Relaxed structures: Pbam Bi2Al4O9(100) on Pm-3m BaSnO3(110)

1 cell of Bi2Al4O9(100) on 2 of BaSnO3(110), with [001] along [1-10]; the film is strained by +2.7% and +1.8% in the plane and −1.6% along its normal. The learned potential PET-MAD placed the film on the substrate, for up to three pairs of terminations. DFT then relaxed up to 6 Å on each side of the interface, with the rest of the substrate held and the rest of the film rigid, and the same atoms of each slab alone.

The interface (20 Al, 14 Ba, 10 Bi, 87 O and 14 Sn atoms), relaxed in r2SCAN+rVV10:
145
Lattice="0 5.8312 0 -8.2465 0 0 0 0 56" pbc="T T F"
O -6.184 4.471 7.073
O -2.061 4.471 7.073
Ba -8.245 5.684 8.082
Ba -4.122 5.684 8.082
O -8.245 2.621 8.225
O -4.122 2.621 8.225
Sn -6.183 2.974 8.322
Sn -2.06 2.974 8.322
O -6.185 1.304 9.521
O -2.061 1.304 9.521
O -6.188 4.23 9.894
O -2.065 4.23 9.894
O -4.124 0.017 11.152
O -0.001 0.017 11.152
Ba -4.126 2.889 11.203
Ba -0.003 2.889 11.203
Sn -6.185 5.826 11.157
Sn -2.062 5.826 11.157
O -6.185 1.458 12.625
O -2.062 1.458 12.625
O -6.185 4.373 12.625
O -2.062 4.373 12.625
Ba -4.123 0 14.083
Ba 0 0 14.083
Sn -6.185 2.916 14.083
O -4.123 2.916 14.083
Sn -2.062 2.916 14.083
O 0 2.916 14.083
O -6.185 1.458 15.541
O -2.062 1.458 15.541
O -6.185 4.373 15.541
O -2.062 4.373 15.541
Sn -6.185 0 16.999
O -4.123 0 16.999
Sn -2.062 0 16.999
O 0 0 16.999
Ba -4.123 2.916 16.999
Ba 0 2.916 16.999
O -6.185 1.458 18.457
O -2.062 1.458 18.457
O -6.185 4.373 18.457
O -2.062 4.373 18.457
Ba -4.123 0 19.915
Ba 0 0 19.915
Sn -6.185 2.916 19.915
O -4.123 2.916 19.915
Sn -2.062 2.916 19.915
O 0 2.916 19.915
O -6.185 1.458 21.372
O -2.062 1.458 21.372
O -6.185 4.373 21.372
O -2.062 4.373 21.372
O -8.236 5.805 22.688
Sn -6.223 0.017 22.842
O -4.118 0.042 22.826
Sn -2.006 0.008 22.826
Ba -8.222 2.911 22.82
Ba -4.12 2.909 22.778
O -2.153 4.364 24.227
O -6.17 1.482 24.318
O -2.028 1.451 24.296
O -6.068 4.375 24.254
Ba -4.127 0.005 25.484
O -4.082 2.637 25.637
Sn -1.999 2.959 25.629
Sn -6.183 2.993 25.699
O -8.222 2.82 25.997
O -2.184 3.923 27.336
O -5.897 3.913 27.428
Bi -3.779 4.766 28.65
Ba -0.011 3.41 28.765
O -1.949 4.852 29.933
O -1.76 2.011 30.165
O -4.173 3.433 30.166
O -4.152 0.493 30.327
Al -4.831 1.984 30.889
Al -2.294 0.506 30.99
Al -2.375 3.413 31.143
O -6.537 2.078 31.198
O -0.79 0.597 32.158
O -3.496 2.148 32.184
O -0.781 3.432 32.166
O -2.949 4.927 32.244
Al -7.94 2.012 32.29
Bi -5.127 4.935 32.482
Bi -1.05 4.945 33.676
O -7.274 2.033 33.92
Al -3.852 2.059 33.93
O -7.123 4.956 33.871
O -4.885 0.594 34.027
O -4.885 3.509 34.099
Al -6.595 0.647 34.978
O -2.477 2.037 34.981
Al -6.603 3.426 34.983
O -0.045 0.6 35.933
O -0.059 3.488 35.929
O -5.886 2.033 36.023
Al -1.128 2.042 36.086
O -6.051 4.943 36.078
Bi -3.887 4.967 36.243
Bi -8.011 4.965 37.504
Al -5.25 2.044 37.661
O -1.762 2.034 37.725
O -1.929 4.944 37.669
O -4.169 0.602 37.815
O -4.181 3.489 37.817
Al -2.472 0.648 38.77
O -6.6 2.041 38.766
Al -2.48 3.427 38.764
O -0.772 0.587 39.718
O -0.784 3.477 39.721
O -3.193 2.042 39.806
Al -7.949 2.034 39.872
O -3.026 4.962 39.865
Bi -5.189 4.943 40.027
Bi -1.067 4.942 41.294
Al -3.826 2.033 41.444
O -7.313 2.041 41.51
O -7.151 4.961 41.454
O -4.895 0.588 41.602
O -4.906 3.476 41.599
Al -6.595 0.647 42.549
O -2.477 2.037 42.552
Al -6.603 3.426 42.554
O -0.074 0.58 43.481
O -0.078 3.497 43.479
O -5.902 2.036 43.575
Al -1.112 2.036 43.633
O -6.08 4.951 43.655
Bi -3.911 4.952 43.843
Bi -8.043 4.956 45.056
Al -5.325 2.035 45.243
O -4.212 0.625 45.346
O -4.215 3.448 45.347
O -1.487 2.037 45.39
O -2.027 4.95 45.357
O -6.801 2.027 46.165
Al -2.74 0.601 46.453
Al -2.743 3.47 46.452
Al -0.175 2.034 46.693
O -0.703 0.541 47.429
O -3.104 2.035 47.386
O -0.691 3.532 47.428
O -3.034 4.949 47.614
Bi -1.331 4.949 48.766

The strained slab of Pbam Bi2Al4O9(100) alone (20 Al, 10 Bi and 45 O atoms), relaxed in r2SCAN+rVV10:
75
Lattice="0 5.8312 0 -8.2465 0 0 0 0 33.6" pbc="T T F"
Bi -3.354 5.212 6.801
O -1.644 5.235 7.935
O -4.036 0.795 8.094
O -1.577 2.294 8.17
O -3.918 3.789 8.174
Al -4.5 2.287 8.867
Al -1.927 0.874 9.126
Al -1.943 3.741 9.084
O -6.117 2.343 9.405
O -0.449 0.881 10.217
O -3.19 2.232 10.171
O -0.473 3.7 10.211
O -2.644 5.206 10.204
Al -7.595 2.3 10.326
Bi -4.869 5.193 10.517
Bi -0.757 5.202 11.714
Al -3.561 2.27 11.933
O -6.834 5.192 11.902
O -7.01 2.279 11.989
O -4.595 0.812 12.1
O -4.591 3.733 12.08
Al -6.313 0.887 13.012
O -2.195 2.276 13.014
Al -6.321 3.666 13.017
O -8.009 0.84 13.967
O -8.024 3.727 13.963
O -5.603 2.273 14.057
Al -0.846 2.282 14.12
O -5.769 5.183 14.112
Bi -3.604 5.207 14.277
Bi -7.729 5.204 15.538
Al -4.968 2.284 15.695
O -1.647 5.183 15.703
O -3.886 0.841 15.848
O -1.48 2.273 15.759
O -3.899 3.729 15.851
Al -2.189 0.888 16.804
O -6.318 2.281 16.8
Al -2.198 3.667 16.798
O -0.489 0.827 17.752
O -2.911 2.281 17.839
O -0.501 3.716 17.755
Al -7.667 2.273 17.906
O -2.744 5.202 17.898
Bi -4.906 5.183 18.061
Bi -0.785 5.182 19.328
O -7.031 2.28 19.544
Al -3.544 2.273 19.478
O -6.868 5.2 19.487
O -4.613 0.827 19.635
O -4.623 3.716 19.633
Al -6.313 0.887 20.583
O -2.195 2.276 20.585
Al -6.321 3.666 20.588
O -8.038 0.819 21.515
O -8.042 3.736 21.513
O -5.62 2.276 21.609
Al -0.829 2.276 21.666
O -5.798 5.19 21.689
Bi -3.628 5.191 21.876
Bi -7.76 5.195 23.09
Al -5.043 2.275 23.276
O -3.929 0.864 23.379
O -1.205 2.276 23.423
O -3.932 3.687 23.381
O -1.744 5.189 23.391
O -6.519 2.266 24.198
Al -2.457 0.84 24.487
Al -2.46 3.709 24.485
Al -8.139 2.274 24.727
O -2.822 2.275 25.42
O -0.42 0.78 25.462
O -0.409 3.771 25.462
O -2.752 5.189 25.648
Bi -1.048 5.188 26.8
